Relaxed surfaces of TiVO4 (Cmmm)

Miller indices refer to the conventional cell with roughly a = 6.5 Å, b = 6.5 Å, c = 2.9 Å. A slab's termination, or an adsorbate's site, needn't be the most stable one. Unless it was free, the lattice is the bulk crystal's, which may come from another functional.

A (100) slab (16 O, 4 Ti and 4 V atoms, net moment 4 μB), relaxed in PBEsol:
24
Lattice="2.8732 0 0 0 6.4977 0 0 0 26.924" pbc="T T F"
O 1.437 0 7.19
Ti 0 0 8.272
O 0 2.044 8.406
O 0 4.454 8.406
V 1.437 3.249 8.816
O 1.437 0 9.783
O 1.437 3.249 10.549
V 1.437 0 11.543
O 0 1.265 11.797
O 0 5.233 11.797
Ti 0 3.249 12.014
O 1.437 3.249 13.165
O 1.437 0 13.759
Ti 0 0 14.91
O 0 1.984 15.127
O 0 4.514 15.127
V 1.437 3.249 15.381
O 1.437 0 16.375
O 1.437 3.249 17.141
V 1.437 0 18.108
O 0 1.205 18.518
O 0 5.293 18.518
Ti 0 3.249 18.652
O 1.437 3.249 19.734

A (010) slab (16 O, 4 Ti and 4 V atoms, net moment 4 μB), relaxed in PBEsol:
24
Lattice="2.8732 0 0 0 6.4358 0 0 0 26.9596" pbc="T T F"
O 2.831 6.432 7.314
O 1.417 1.978 8.424
O 1.417 4.452 8.426
V 1.343 6.433 8.356
Ti 2.844 3.215 8.801
O 0.01 6.433 9.769
O 2.861 3.213 10.596
Ti 2.865 6.432 11.652
O 1.432 1.285 11.808
O 1.432 5.143 11.807
V 1.426 3.214 11.981
O 2.864 3.214 13.157
O 0 6.432 13.792
V 1.438 6.432 14.968
O 1.432 1.925 15.141
O 1.432 4.503 15.14
Ti 2.872 3.214 15.297
O 0.002 6.431 16.353
O 2.854 3.216 17.179
Ti 0.02 6.433 18.148
O 1.447 1.235 18.523
O 1.447 5.195 18.525
V 1.521 3.215 18.593
O 0.033 3.215 19.634
